Relaxed structures: Ag on InAlP2(001)

The contact is strained to fit the semiconductor's face, in one or more orientations, and the learned potential PET-MAD chose the terminations. DFT then relaxed each cell, with the semiconductor's middle held.

A periodic cell with two interfaces (Ag56Al20In16P40), relaxed in r2SCAN:
132
Lattice="8.0236 0 0 0 8.0236 0 -2.0023 -2.0378 41.5705" pbc="T T T"
Al 0 0 0
Al 4.012 0 0
Al 0 4.012 0
Al 4.012 4.012 0
P 2.006 0 1.294
P 6.018 0 1.294
P 2.006 4.012 1.294
P 6.018 4.012 1.294
In 2.006 2.006 2.846
In 6.018 2.006 2.846
In 2.006 6.018 2.846
In 6.018 6.018 2.846
P 0 2.006 4.398
P 4.012 2.006 4.398
P 0 6.018 4.398
P 4.012 6.018 4.398
Al 0 0 5.692
Al 4.012 0 5.692
Al 0 4.012 5.692
Al 4.012 4.012 5.692
P 2.006 -0.003 6.993
P 6.018 -0.003 6.993
P 2.006 4.008 6.993
P 6.018 4.008 6.993
In 2.005 2.002 8.544
In 6.017 2.002 8.544
In 2.005 6.014 8.544
In 6.017 6.014 8.544
P -0.001 1.998 10.094
P 4.011 1.998 10.094
P -0.001 6.009 10.094
P 4.011 6.009 10.094
Al -0.001 -0.009 11.379
Al 4.011 -0.009 11.379
Al -0.001 4.003 11.379
Al 4.011 4.003 11.38
P 2.005 -0.014 12.689
P 6.016 -0.014 12.689
P 2.005 3.998 12.689
P 6.016 3.998 12.689
Ag 2.007 1.991 14.232
Ag 6.014 1.991 14.232
Ag 2.002 6.003 14.232
Ag 6.018 6.003 14.232
Ag -0.001 -0.014 14.489
Ag 4.01 -0.018 14.489
Ag -0.001 3.994 14.489
Ag 4.011 3.998 14.489
Ag 2.005 -0.018 16.528
Ag 6.017 -0.017 16.528
Ag 0 1.988 16.544
Ag 4.011 1.989 16.542
Ag 2.005 3.994 16.528
Ag 6.017 3.994 16.528
Ag -0.001 6 16.542
Ag 4.011 6 16.544
Ag 0.001 -0.019 18.656
Ag 4.012 -0.019 18.656
Ag 2.006 1.987 18.671
Ag 6.018 1.987 18.671
Ag 0.001 3.993 18.656
Ag 4.012 3.993 18.656
Ag 2.006 5.999 18.671
Ag 6.018 5.999 18.671
Ag 2.007 -0.019 20.779
Ag 6.019 -0.019 20.779
Ag 0.001 1.987 20.779
Ag 4.013 1.987 20.78
Ag 2.007 3.993 20.779
Ag 6.019 3.993 20.779
Ag 0.001 5.998 20.78
Ag 4.013 5.998 20.779
Ag 0.002 -0.019 22.889
Ag 4.014 -0.02 22.889
Ag 2.008 1.986 22.904
Ag 6.02 1.986 22.904
Ag 0.002 3.992 22.889
Ag 4.014 3.992 22.889
Ag 2.008 5.998 22.904
Ag 6.019 5.998 22.904
Ag 2.008 -0.02 25.035
Ag 6.02 -0.02 25.035
Ag 0.002 1.986 25.022
Ag 4.014 1.986 25.019
Ag 2.008 3.992 25.036
Ag 6.02 3.992 25.035
Ag 0.002 5.998 25.019
Ag 4.014 5.998 25.022
Ag 2.012 1.984 27.076
Ag 6.016 1.984 27.076
Ag 2.005 5.996 27.076
Ag 6.024 5.996 27.076
Ag 0.002 -0.018 27.334
Ag 4.014 -0.026 27.335
Ag 0.003 3.986 27.334
Ag 4.014 3.994 27.335
P 2.009 -0.025 28.879
P 6.021 -0.025 28.879
P 2.008 3.987 28.879
P 6.021 3.987 28.879
Al 2.01 1.981 30.189
Al 6.022 1.981 30.189
Al 2.01 5.993 30.189
Al 6.022 5.993 30.189
P 0.004 1.978 31.475
P 4.016 1.978 31.475
P 0.004 5.99 31.475
P 4.016 5.99 31.475
In 0.003 -0.028 33.025
In 4.015 -0.028 33.025
In 0.003 3.984 33.025
In 4.015 3.984 33.025
P 2.009 -0.031 34.577
P 6.021 -0.031 34.577
P 2.009 3.98 34.577
P 6.021 3.98 34.577
Al 2.01 1.974 35.878
Al 6.021 1.974 35.878
Al 2.01 5.986 35.878
Al 6.021 5.986 35.878
P 0.004 1.974 37.172
P 4.015 1.974 37.172
P 0.004 5.986 37.172
P 4.015 5.986 37.172
In 0.004 -0.032 38.724
In 4.015 -0.032 38.724
In 0.004 3.98 38.724
In 4.015 3.98 38.724
P 2.01 -0.032 40.276
P 6.021 -0.032 40.276
P 2.01 3.98 40.276
P 6.021 3.98 40.276

A periodic cell with two interfaces (Ag36Al17In12P30), relaxed in r2SCAN:
95
Lattice="4.0118 4.0118 0 -8.0236 4.0118 0 4.007 -0.0728 40.7246" pbc="T T T"
Al 0 0 0
Al -4.012 4.012 0
Al 0 4.012 0
P -6.018 4.012 1.294
P -2.006 4.012 1.294
P 2.006 4.012 1.294
In -2.006 2.006 2.846
In 2.006 2.006 2.846
In -2.006 6.018 2.846
P 0 2.006 4.398
P -4.012 6.018 4.398
P 0 6.018 4.398
Al -4.012 4.012 5.692
Al 0 4.012 5.692
Al 4.012 4.012 5.692
P -6.022 4.021 6.989
P -2.006 4.007 6.989
P 2.009 3.992 6.988
In -2.012 1.986 8.528
In -2.003 6.025 8.53
In 2.004 2 8.567
P -0.024 2.03 10.104
P -3.991 5.97 10.105
P -0.001 6.004 10.081
Al 4.01 4 11.32
Al -3.907 3.952 11.429
Al -0.108 4.043 11.43
P -5.999 3.932 12.593
P 1.983 4.056 12.592
P -2.009 4.006 12.912
Al 2.033 1.987 13.606
Ag -1.713 1.833 14.303
Ag -2.333 6.173 14.331
Ag 0.418 3.641 14.775
Ag -4.4 4.298 14.762
Ag 0.969 0.973 15.912
Ag 3.055 2.936 15.931
Ag -1.997 3.975 16.15
Ag 0.004 5.978 16.2
Ag 2.547 5.418 17.385
Ag -2.539 6.521 17.4
Ag 0.518 3.432 17.542
Ag -4.522 4.492 17.541
Ag 1 0.939 18.908
Ag 3.011 2.971 18.915
Ag -2.005 3.956 18.941
Ag 0 5.963 18.979
Ag 0.518 3.434 20.368
Ag -4.532 4.478 20.364
Ag 2.516 5.452 20.363
Ag -2.519 6.475 20.368
Ag 0.982 0.948 21.819
Ag 3.026 2.956 21.823
Ag -2.008 3.956 21.753
Ag -0.002 5.96 21.787
Ag 0.533 3.442 23.187
Ag -4.542 4.473 23.178
Ag 2.557 5.429 23.342
Ag -2.559 6.501 23.346
Ag -2 3.96 24.529
Ag 0.001 5.968 24.578
Ag 1.031 0.916 24.799
Ag 2.983 2.999 24.809
Ag 0.335 3.563 25.968
Ag -4.336 4.368 25.954
Ag 2.164 5.673 26.409
Ag -2.171 6.279 26.405
Al 1.999 1.938 27.124
P -0.008 5.951 27.811
P 4.071 1.924 28.13
P -0.069 1.954 28.135
Al -3.97 3.842 29.292
Al -0.049 4.048 29.295
Al 4.007 3.944 29.409
P -2.01 3.944 30.642
P 6.051 3.921 30.621
P 1.965 3.967 30.623
In 2.001 1.937 32.157
In -2.023 5.945 32.195
In 2.014 5.955 32.195
P 0.009 1.93 33.735
P 3.993 1.937 33.735
P -0.005 5.946 33.736
Al -4.017 3.939 35.033
Al -0.005 3.939 35.033
Al 4.007 3.939 35.033
P -2.011 3.939 36.327
P 2.001 3.939 36.327
P 6.013 3.939 36.327
In 2.001 1.933 37.879
In -2.011 5.945 37.879
In 2.001 5.945 37.879
P -0.005 1.933 39.43
P 4.007 1.933 39.43
P -0.005 5.945 39.43

A periodic cell with two interfaces (Ag65Al25In20P50), relaxed in r2SCAN:
160
Lattice="4.0118 8.0236 0 -8.0236 4.0118 0 5.3955 1.8598 41.2556" pbc="T T T"
Al 0 0 0
Al -4.012 4.012 0
Al 0 4.012 0
Al -4.012 8.024 0
Al 0 8.024 0
P -6.018 4.012 1.294
P -2.006 4.012 1.294
P 2.006 4.012 1.294
P -2.006 8.024 1.294
P 2.006 8.024 1.294
In -2.006 2.006 2.846
In -6.018 6.018 2.846
In -2.006 6.018 2.846
In 2.006 6.018 2.846
In -2.006 10.03 2.846
P 0 2.006 4.398
P -4.012 6.018 4.398
P 0 6.018 4.398
P -4.012 10.03 4.398
P 0 10.03 4.398
Al -4.012 4.012 5.692
Al 0 4.012 5.692
Al -4.012 8.024 5.692
Al 0 8.024 5.692
Al 4.012 8.024 5.692
P -6.022 4.01 6.987
P -2.006 4.009 6.975
P 2.012 4.005 6.987
P -1.996 8.035 6.995
P 1.998 7.998 6.995
In -2.064 1.998 8.521
In -6.01 6.012 8.546
In -1.941 6.015 8.529
In 2.014 5.989 8.567
In -2.006 10.044 8.561
P -0.049 2.026 10.026
P -3.953 5.976 10.04
P 4.018 6.002 10.146
P -0.02 10.049 10.147
P 0.026 5.969 10.16
Al -4.005 7.919 11.408
Al 0.004 8.014 11.44
Al 4.019 8.105 11.39
Al -0.061 3.926 11.475
Al -3.94 4.055 11.472
P -5.997 4.461 12.617
P 1.993 3.559 12.652
Ag 2.228 5.923 12.691
P -2.007 7.703 12.709
P 2.023 8.323 12.695
Ag -2.099 10.114 12.823
P -2.001 3.955 12.961
Ag -2.459 5.932 14.543
Ag 2.586 9.967 14.565
Ag 0.182 4.551 14.65
Ag -0.03 11.311 14.679
Ag 2.771 3.126 14.938
Ag 4.04 5.865 14.949
Ag 1.392 7.273 14.947
Ag -1.265 8.569 14.979
Ag 5.335 8.553 14.951
Ag -1.941 3.911 16.667
Ag 0.613 2.554 16.758
Ag -4.538 5.199 16.787
Ag 2.019 5.199 16.811
Ag -0.602 6.489 16.782
Ag -3.274 7.802 16.82
Ag 3.373 7.967 16.83
Ag 0.737 9.33 16.79
Ag -1.92 10.583 16.832
Ag 2.7 3.191 18.737
Ag 4.064 5.881 18.712
Ag 5.419 8.582 18.744
Ag 0.036 4.533 18.77
Ag -2.581 5.853 18.78
Ag 1.38 7.243 18.752
Ag -1.269 8.547 18.755
Ag 2.697 9.937 18.78
Ag 0.075 11.257 18.787
Ag 0.712 2.526 20.745
Ag 2.074 5.23 20.716
Ag -3.3 7.893 20.725
Ag 3.402 7.893 20.733
Ag -1.963 10.559 20.735
Ag -1.946 3.878 20.792
Ag -4.625 5.242 20.752
Ag -0.604 6.541 20.757
Ag 0.719 9.233 20.768
Ag 2.712 3.238 22.725
Ag 0.082 4.528 22.728
Ag -2.625 5.895 22.748
Ag 4.064 5.894 22.749
Ag 1.399 7.197 22.738
Ag -1.293 8.534 22.721
Ag 5.399 8.578 22.738
Ag 0.037 11.261 22.727
Ag 2.729 9.879 22.764
Ag -1.96 3.85 24.687
Ag -4.659 5.303 24.705
Ag -0.585 6.469 24.7
Ag -3.295 7.924 24.694
Ag 3.392 7.889 24.711
Ag 0.675 9.218 24.68
Ag -1.927 10.57 24.682
Ag 0.708 2.59 24.77
Ag 2.067 5.169 24.774
Ag -2.615 5.884 26.606
Ag 1.335 7.117 26.625
Ag 5.439 8.669 26.625
Ag 4.187 5.965 26.715
Ag -1.162 8.529 26.679
Ag 2.589 9.818 26.71
Ag -0.095 11.259 26.68
Ag 2.987 3.308 26.893
Ag -0.212 4.439 26.892
P -2.812 7.905 28.404
P 1.554 11.87 28.403
P 1.386 3.871 28.65
P 2.26 7.899 28.776
P 4.517 7.865 28.775
Al -2.632 5.874 29.733
Al 1.536 5.83 29.928
Al 5.25 5.801 29.866
Al 5.243 9.934 29.927
Al 1.526 9.964 29.865
P -0.623 9.887 30.982
P 3.367 1.791 31.06
P -0.604 5.947 31.055
P 3.363 9.965 31.347
P 3.416 5.798 31.35
In 7.408 7.833 32.643
In -0.632 7.928 32.641
In 3.389 3.72 32.747
In -0.622 4.018 32.745
In 3.389 7.882 32.794
P 1.383 3.867 34.283
P 5.419 3.854 34.254
P 1.339 7.882 34.263
P 5.438 7.874 34.264
P 1.36 11.902 34.254
Al -2.628 5.872 35.564
Al 1.384 5.872 35.564
Al 5.395 5.872 35.564
Al 1.384 9.883 35.564
Al 5.395 9.883 35.564
P -0.622 5.872 36.858
P 3.39 5.872 36.858
P -0.622 9.883 36.858
P 3.39 9.883 36.858
P 7.401 9.883 36.858
In 3.39 3.866 38.41
In -0.622 7.878 38.41
In 3.39 7.878 38.41
In 7.401 7.878 38.41
In 3.39 11.889 38.41
P 1.384 3.866 39.961
P 5.395 3.866 39.961
P 1.384 7.878 39.961
P 5.395 7.878 39.961
P 1.384 11.889 39.961

A periodic cell with two interfaces (Ag69Al25In20P50), relaxed in r2SCAN:
164
Lattice="4.0118 8.0236 0 -8.0236 4.0118 0 -0.3432 0.5689 41.7312" pbc="T T T"
Al 0 0 0
Al -4.012 4.012 0
Al 0 4.012 0
Al -4.012 8.024 0
Al 0 8.024 0
P -6.018 4.012 1.294
P -2.006 4.012 1.294
P -6.018 8.024 1.294
P -2.006 8.024 1.294
P 2.006 8.024 1.294
In -2.006 2.006 2.846
In -6.018 6.018 2.846
In -2.006 6.018 2.846
In 2.006 6.018 2.846
In -2.006 10.03 2.846
P 0 2.006 4.398
P -4.012 6.018 4.398
P 0 6.018 4.398
P -4.012 10.03 4.398
P 0 10.029 4.398
Al -4.012 4.012 5.692
Al 0 4.012 5.692
Al -4.012 8.024 5.692
Al 0 8.024 5.692
Al -4.012 12.035 5.692
P -6.013 3.992 6.985
P -1.998 4.023 6.987
P -6.017 8.026 6.994
P -2.009 8.002 6.983
P 2.004 8.023 6.978
In -1.967 2.01 8.52
In -5.988 6.001 8.525
In 1.982 6.031 8.542
In -2.034 9.999 8.533
In -1.982 6.015 8.563
P 0.012 10 10.016
P 0.045 1.95 10.067
P -3.986 6.015 10.131
P -4.044 10.041 10.089
P 0.006 6.007 10.159
Al -4.047 3.933 11.354
Al 0.05 3.926 11.387
Al -4.097 8.072 11.417
Al 0.085 8.071 11.423
Al -4.004 12.018 11.441
Ag -2.21 6.112 12.54
P -2.008 3.659 12.569
P -1.988 8.55 12.606
P -5.97 4.061 12.761
P -6.045 7.888 12.808
P 2.056 8.02 12.802
Ag 1.68 5.952 14.11
Ag -6.815 5.943 14.307
Ag -0.777 10.313 14.349
Ag -1.829 1.892 14.418
Ag -3.595 10.9 14.43
Ag -4.072 5.095 14.495
Ag -3.856 8 14.493
Ag -1.06 4.687 14.647
Ag -0.766 7.497 14.6
Ag -5.79 3.994 16.534
Ag -0.074 3.101 16.63
Ag -2.949 3.502 16.564
Ag -2.524 6.341 16.576
Ag -5.31 6.795 16.601
Ag 3.448 8.408 16.555
Ag 0.661 8.776 16.603
Ag -2.165 9.178 16.586
Ag -4.928 9.602 16.624
Ag 0.321 5.948 16.691
Ag -1.743 1.946 18.733
Ag -1.332 4.744 18.73
Ag -4.13 5.147 18.707
Ag -6.932 5.564 18.728
Ag -0.932 7.575 18.748
Ag -3.718 7.964 18.738
Ag -0.55 10.384 18.723
Ag -3.336 10.801 18.721
Ag 1.502 4.359 18.759
Ag 1.889 7.181 18.753
Ag -0.126 3.16 20.875
Ag -2.939 3.561 20.871
Ag -5.747 3.972 20.886
Ag 0.283 5.964 20.877
Ag -2.532 6.363 20.877
Ag -5.34 6.766 20.885
Ag 3.491 8.384 20.88
Ag 0.672 8.784 20.885
Ag -2.14 9.186 20.883
Ag -4.928 9.577 20.887
Ag -1.736 1.972 23.02
Ag 1.47 4.358 23.047
Ag -1.322 4.782 23.035
Ag -4.139 5.18 23.025
Ag 1.884 7.167 23.014
Ag -0.925 7.579 23.012
Ag -3.744 7.966 23.034
Ag -0.535 10.401 23.016
Ag -3.351 10.795 23.03
Ag -6.964 5.584 23.052
Ag 0.696 8.83 25.124
Ag -2.146 9.219 25.116
Ag -0.191 3.164 25.216
Ag -2.964 3.61 25.163
Ag -5.764 3.964 25.163
Ag 0.284 5.995 25.177
Ag -2.536 6.402 25.204
Ag -5.361 6.753 25.208
Ag 3.45 8.372 25.186
Ag -4.939 9.562 25.18
Ag -7.009 5.439 27.229
Ag -0.823 7.93 27.223
Ag -3.728 8.069 27.229
Ag -1.31 4.86 27.286
Ag -4.209 5.018 27.312
Ag 1.861 7.107 27.256
Ag 1.46 4.256 27.4
Ag -2.16 2.053 27.469
Ag -2.38 10.655 27.683
P -4.224 2.571 28.868
P -0.197 2.688 28.967
P -4.501 10.613 28.961
P -3.529 6.592 29.304
P -1.261 6.594 29.29
Al -0.342 0.603 30.233
Al -0.462 8.714 30.337
Al -4.234 4.46 30.355
Al -0.437 4.555 30.402
Al -4.304 8.701 30.364
P -6.332 4.615 31.542
P 1.632 8.587 31.546
P 1.65 4.603 31.573
P -2.372 8.717 31.743
P -2.347 4.496 31.784
In -6.361 6.603 33.133
In 1.665 6.602 33.142
In -2.355 2.461 33.243
In -2.354 6.616 33.197
In -2.352 10.729 33.231
P -0.317 2.558 34.738
P -4.375 6.592 34.73
P -0.33 6.591 34.729
P -4.378 10.617 34.74
P -4.362 2.576 34.772
Al -0.343 0.569 36.039
Al -4.355 4.581 36.039
Al -0.343 4.581 36.039
Al -4.355 8.592 36.039
Al -0.343 8.592 36.039
P -6.361 4.581 37.333
P -2.349 4.581 37.333
P 1.663 4.581 37.333
P -2.349 8.592 37.333
P 1.663 8.592 37.333
In -2.349 2.575 38.885
In -6.361 6.587 38.885
In -2.349 6.587 38.885
In 1.663 6.587 38.885
In -2.349 10.598 38.885
P -4.355 2.575 40.437
P -0.343 2.575 40.437
P -4.355 6.587 40.437
P -0.343 6.587 40.437
P -4.355 10.598 40.437
